Relaxed surfaces of WNiBe (Pnma)

Miller indices refer to the conventional cell with roughly a = 5.8 Å, b = 3.5 Å, c = 6.7 Å. A slab's termination, or an adsorbate's site, needn't be the most stable one. Unless it was free, the lattice is the bulk crystal's, which may come from another functional.

A (112) slab (20 Be, 20 Ni and 20 W atoms), relaxed in r2SCAN:
60
Lattice="6.7541 0 0 3.2046 8.8832 0 0 0 24.686" pbc="T T F"
Be 5.824 3.874 7.304
Be 1.57 1.755 7.403
Ni 6.951 5.77 7.506
W 3.51 3.412 7.893
Ni 3.503 0.845 8.011
W 8.662 7.821 7.964
Ni 4.337 8.617 7.96
W 5.966 1.575 8.252
Be 2.201 5.405 8.349
W 4.562 5.879 8.293
Be 6.265 7.655 8.26
Ni 7.711 3.589 8.406
Ni 5.462 3.848 9.56
Be 4.209 2.083 9.747
Be 3.253 8.761 9.743
W 1.846 1.494 9.896
W 7.121 5.853 10.002
Ni 2.881 6.695 10.109
Ni 5.157 7.731 10.159
W 7.63 8.567 10.22
W 2.926 4.063 10.353
Be 7.334 3.498 10.593
Be 4.772 5.676 10.671
Ni 6.107 1.724 10.788
Be 2.606 0.207 11.789
Ni 3.818 1.971 11.797
Be 8.392 6.91 11.866
W 3.463 8.53 12.142
W 5.52 3.977 12.213
Ni 8.018 4.845 12.286
Ni 3.543 5.897 12.4
W 1.344 2.211 12.544
W 6.041 6.765 12.473
Be 3.169 3.832 12.82
Be 5.75 1.652 12.897
Ni 7.743 8.771 12.889
Ni 2.249 0.135 13.898
Be 6.789 5.066 14.015
Be 4.227 7.244 14.093
W 8.635 6.679 14.333
W 3.931 2.175 14.466
Ni 6.404 3.01 14.527
Ni 1.925 4.047 14.577
W 4.44 4.889 14.684
W 6.51 0.365 14.79
Be 1.554 1.981 14.943
Be 7.352 8.659 14.939
Ni 6.099 6.894 15.126
Be 2.606 5.337 16.337
Ni 3.85 7.152 16.28
W 2.391 0.284 16.434
Be 5.296 3.087 16.426
W 6.999 4.863 16.393
Ni 4.854 1.013 16.675
Ni 7.224 2.125 16.726
W 2.899 2.921 16.722
W 8.051 7.33 16.793
Ni 4.61 4.971 17.18
Be 6.787 0.103 17.283
Be 5.737 6.868 17.382

A (210) slab (20 Be, 20 Ni and 20 W atoms), relaxed in r2SCAN:
60
Lattice="6.7744 0 0 0 8.8365 0 0 0 24.8274" pbc="T T F"
Be 2.569 2.406 7.264
Be 0.818 6.825 7.264
W 2.234 0.047 7.785
W 1.153 4.465 7.785
Ni 0.496 1.929 7.952
Ni 2.891 6.348 7.952
Ni 3.78 4.043 8.134
Ni 6.381 8.461 8.134
W 4.452 1.447 8.504
Be 5.836 3.458 8.516
W 5.709 5.865 8.504
Be 4.326 7.877 8.516
Be 0.858 0.476 9.631
Be 2.529 4.894 9.631
W 2.272 2.463 9.754
W 1.116 6.882 9.754
Ni 0.414 4.337 10.146
Ni 2.973 8.756 10.146
Ni 6.349 2.029 10.288
Ni 3.813 6.448 10.288
W 4.551 3.932 10.632
W 5.611 8.35 10.632
Be 4.242 1.513 10.883
Be 5.919 5.932 10.883
Be 0.887 2.903 11.761
Be 2.501 7.322 11.761
W 1.134 0.51 12.001
W 2.253 4.928 12.001
Ni 2.974 2.413 12.337
Ni 0.414 6.831 12.337
Ni 3.801 0.036 12.491
Ni 6.361 4.455 12.491
W 5.641 1.94 12.827
W 4.521 6.358 12.827
Be 4.274 3.964 13.066
Be 5.888 8.383 13.066
Be 2.532 0.936 13.944
Be 0.855 5.354 13.944
W 1.164 2.936 14.195
W 2.224 7.354 14.195
Ni 0.425 0.42 14.54
Ni 2.962 4.838 14.54
Ni 3.801 2.53 14.682
Ni 6.36 6.948 14.682
W 5.659 4.404 15.074
W 4.503 8.823 15.074
Be 5.916 1.974 15.196
Be 4.245 6.392 15.196
W 2.322 1.003 16.323
Be 2.449 3.409 16.311
W 1.065 5.421 16.323
Be 0.938 7.828 16.311
Ni 0.393 2.825 16.694
Ni 2.994 7.243 16.694
Ni 6.278 0.52 16.875
Ni 3.884 4.938 16.875
W 4.54 2.403 17.043
W 5.621 6.821 17.043
Be 4.205 0.043 17.564
Be 5.956 4.461 17.564

A (010) slab (16 Be, 16 Ni and 16 W atoms), relaxed in r2SCAN:
48
Lattice="5.8988 0 0 0 6.7744 0 0 0 26.254" pbc="T T F"
Be 4.291 0.865 7.265
Be 1.341 2.523 7.265
Ni 2.074 0.333 7.431
Ni 5.023 3.054 7.431
W 2.86 4.572 7.548
W 5.809 5.589 7.548
W 0.149 1.113 8.946
W 3.098 2.275 8.946
Ni 0.85 3.805 9.002
Ni 3.799 6.356 9.002
Be 4.597 4.252 9.098
Be 1.648 5.91 9.098
Be 4.285 0.89 10.642
Be 1.336 2.497 10.642
Ni 2.116 0.436 10.675
Ni 5.065 2.951 10.675
W 2.781 4.497 10.677
W 5.73 5.664 10.677
W 0.159 1.126 12.311
W 3.109 2.261 12.311
Ni 0.843 3.802 12.305
Be 4.572 4.258 12.302
Be 1.623 5.904 12.302
Ni 3.792 6.359 12.305
Ni 2.107 0.415 13.949
Ni 5.056 2.972 13.949
W 2.79 4.513 13.943
W 5.739 5.648 13.943
Be 4.276 0.871 13.952
Be 1.326 2.516 13.952
W 0.169 1.11 15.577
W 3.118 2.277 15.577
Ni 0.834 3.823 15.579
Be 4.563 4.277 15.612
Be 1.613 5.885 15.612
Ni 3.783 6.339 15.579
Be 4.251 0.864 17.156
Be 1.302 2.523 17.156
Ni 2.099 0.418 17.252
Ni 5.049 2.969 17.252
W 2.801 4.5 17.308
W 5.75 5.662 17.308
W 0.09 1.185 18.705
W 3.039 2.202 18.705
Ni 0.875 3.721 18.823
Ni 3.825 6.441 18.823
Be 4.558 4.252 18.989
Be 1.608 5.91 18.989

A (012) slab (20 Be, 20 Ni and 20 W atoms), relaxed in r2SCAN:
60
Lattice="5.8988 0 0 0 9.4436 0 0 0 25.9593" pbc="T T F"
Ni 0.721 9.136 7.522
Be 1.345 7.024 7.572
Be 4.434 9.386 7.628
W 5.81 2.159 7.72
Ni 5.031 7.306 7.967
W 0.146 4.899 8.091
Ni 2.041 3.256 8.546
Be 1.78 1.11 8.734
W 3.09 5.697 8.677
Be 4.187 3.548 8.766
Ni 3.813 1.441 9.085
W 2.811 8.349 9.124
Ni 0.833 6.729 9.738
W 5.762 9.189 9.816
Be 4.608 7.039 10.047
Be 1.37 4.664 10.08
W 0.165 2.493 10.186
Ni 5.076 4.957 10.358
Ni 2.111 0.866 10.888
W 3.133 3.334 11.006
Be 4.268 1.177 11.195
Be 1.616 8.242 11.21
W 2.803 6.102 11.392
Ni 3.801 8.556 11.515
Ni 0.848 4.438 12.119
W 5.738 6.912 12.202
Be 1.353 2.369 12.351
Be 4.567 4.774 12.429
W 0.162 0.245 12.582
Ni 5.056 2.698 12.676
Ni 2.106 8.029 13.284
W 3.111 1.038 13.377
Be 1.618 5.954 13.53
Be 4.302 8.359 13.608
W 2.789 3.815 13.757
Ni 3.798 6.289 13.84
Ni 0.852 2.172 14.444
W 5.752 4.626 14.568
Be 4.566 2.485 14.75
Be 1.318 0.107 14.765
W 0.184 7.394 14.953
Ni 5.06 0.417 15.071
Ni 2.127 5.77 15.602
W 3.115 8.235 15.773
Be 1.658 3.689 15.913
Be 4.319 6.064 15.879
W 2.812 1.539 16.143
Ni 3.783 3.999 16.221
W 5.76 2.379 16.835
Ni 0.864 9.286 16.874
Be 4.729 0.173 17.225
Be 1.238 7.179 17.194
W 0.141 5.03 17.282
Ni 4.991 7.471 17.413
W 3.096 5.828 17.869
Ni 2.081 3.421 17.992
W 2.861 8.568 18.24
Be 1.485 1.342 18.331
Ni 3.67 1.591 18.437
Be 4.295 3.704 18.388

A (111) slab (16 Be, 16 Ni and 16 W atoms), relaxed in r2SCAN with the first 18 atoms held:
48
Lattice="6.7541 0 0 1.6023 7.3585 0 0 0 25.1966" pbc="T T F"
Be 6.788 5.019 10.698
Ni 6.115 7.096 11.171
W 4.434 5.033 11.324
Ni 1.936 4.183 11.496
Ni 6.42 3.175 11.739
W 3.922 2.326 11.911
Ni 2.242 0.263 12.064
Be 1.568 2.339 12.537
Be 2.61 5.966 12.66
W 6.498 0.73 12.795
W 7.01 5.507 13.085
Be 4.144 0.271 13.22
Be 5.186 3.898 13.343
Ni 4.512 5.974 13.816
W 2.832 3.911 13.969
Ni 7.088 3.061 14.141
Ni 4.818 2.054 14.384
W 2.32 1.204 14.556
Be 4.302 0.873 7.322
Be 7.285 2.583 7.78
W 2.941 2.93 7.781
W 1.939 0.562 7.918
Be 1.634 6.185 7.958
Ni 6.13 0.86 8.438
Ni 3.554 5.329 8.764
W 5.982 6.187 8.804
Ni 1.202 4.339 8.956
W 5.463 3.5 9.276
Ni 3.88 1.4 9.461
Be 3.137 3.529 9.956
W 1.344 1.851 10.112
Be 4.205 7.109 10.05
W 1.865 6.605 10.427
Be 5.757 1.395 10.535
Ni 2.26 6.512 14.71
Be 6.683 1.232 15.12
Be 7.787 4.818 15.281
W 6.509 6.951 15.444
W 5.482 4.343 15.695
Be 4.214 6.444 15.939
Be 3.621 2.786 16.154
Ni 2.905 4.821 16.415
W 1.231 2.722 16.51
Ni 5.532 1.911 16.752
W 0.743 0.144 17.011
Ni 3.192 0.859 16.999
Ni 7.416 5.433 17.247
Be 5.148 0.102 17.824

A (011) slab (16 Be, 16 Ni and 16 W atoms), relaxed in r2SCAN:
48
Lattice="5.8988 0 0 0 7.5309 0 0 0 25.8617" pbc="T T F"
Be 1.638 0.411 7.341
Be 1.311 4.177 7.341
Ni 3.876 0.721 7.614
Ni 4.972 4.486 7.614
W 0.147 2.17 8.367
W 2.803 5.936 8.367
W 3.078 3.141 8.715
W 5.77 6.906 8.715
Ni 2.119 0.75 9.411
Ni 0.83 4.516 9.411
Be 4.255 1.153 9.618
Be 4.593 4.918 9.618
Be 1.356 2.636 10.357
Be 1.593 6.401 10.357
Ni 5.051 3.022 10.527
Ni 3.797 6.788 10.527
W 0.161 0.653 11.179
W 2.789 4.418 11.179
W 3.112 1.671 11.717
W 5.736 5.436 11.717
Ni 0.837 3.067 12.379
Ni 2.113 6.832 12.379
Be 4.565 3.475 12.578
Be 4.283 7.24 12.578
Be 1.333 1.182 13.284
Be 1.616 4.948 13.284
Ni 5.062 1.59 13.483
Ni 3.786 5.355 13.483
W 2.787 2.986 14.145
W 0.163 6.752 14.145
W 3.11 0.238 14.683
W 5.738 4.004 14.683
Ni 0.848 1.635 15.335
Ni 2.102 5.4 15.335
Be 4.542 2.021 15.505
Be 4.306 5.787 15.505
Be 1.644 3.504 16.244
Be 1.306 7.269 16.244
Ni 5.069 0.141 16.451
Ni 3.779 3.906 16.451
W 2.821 1.516 17.147
W 0.128 5.281 17.147
W 5.752 2.486 17.495
W 3.096 6.252 17.495
Ni 0.926 0.171 18.248
Ni 2.023 3.936 18.248
Be 4.588 0.48 18.52
Be 4.261 4.245 18.52

A (110) slab (16 Be, 16 Ni and 16 W atoms), relaxed in r2SCAN:
48
Lattice="6.7541 0 0 0 6.7744 0 0 0 26.0714" pbc="T T F"
W 2.877 1.141 7.657
Be 0.525 0.817 7.798
Ni 3.437 3.768 7.875
Be 4.346 5.859 7.958
Ni 1.186 2.854 8.389
W 1.942 5.744 8.69
W 5.456 2.237 8.87
Ni 6.109 6.429 9.126
Be 6.685 4.362 9.264
Be 3.139 2.517 9.502
Ni 3.885 0.404 9.781
W 4.414 4.533 10.086
W 1.354 1.097 10.239
Ni 1.89 3.838 10.579
Be 5.746 0.879 10.83
Be 2.617 5.911 10.991
Ni 6.426 2.985 11.113
W 0.243 5.633 11.5
W 3.916 2.243 11.713
Ni 4.519 6.358 12.021
Be 1.571 2.508 12.239
Be 5.188 4.244 12.362
Ni 2.238 0.417 12.663
W 2.834 4.515 12.964
W 6.496 1.128 13.108
Ni 0.338 3.804 13.408
Be 4.142 0.857 13.71
Be 1.005 5.895 13.832
Ni 4.811 2.97 14.051
W 5.414 5.63 14.359
W 2.332 2.246 14.571
Ni 2.904 6.372 14.959
Be 6.713 2.524 15.08
Be 3.584 4.266 15.242
Ni 0.686 0.451 15.492
W 1.222 4.484 15.833
W 4.916 1.145 15.986
Ni 5.445 3.791 16.29
Be 6.191 5.904 16.57
Be 2.645 0.974 16.807
Ni 3.221 3.042 16.945
W 3.873 5.624 17.202
W 0.634 2.357 17.382
Ni 1.39 6.241 17.683
Be 4.984 2.472 18.113
Ni 5.893 0.38 18.197
Be 2.051 4.204 18.273
W 6.453 4.528 18.415
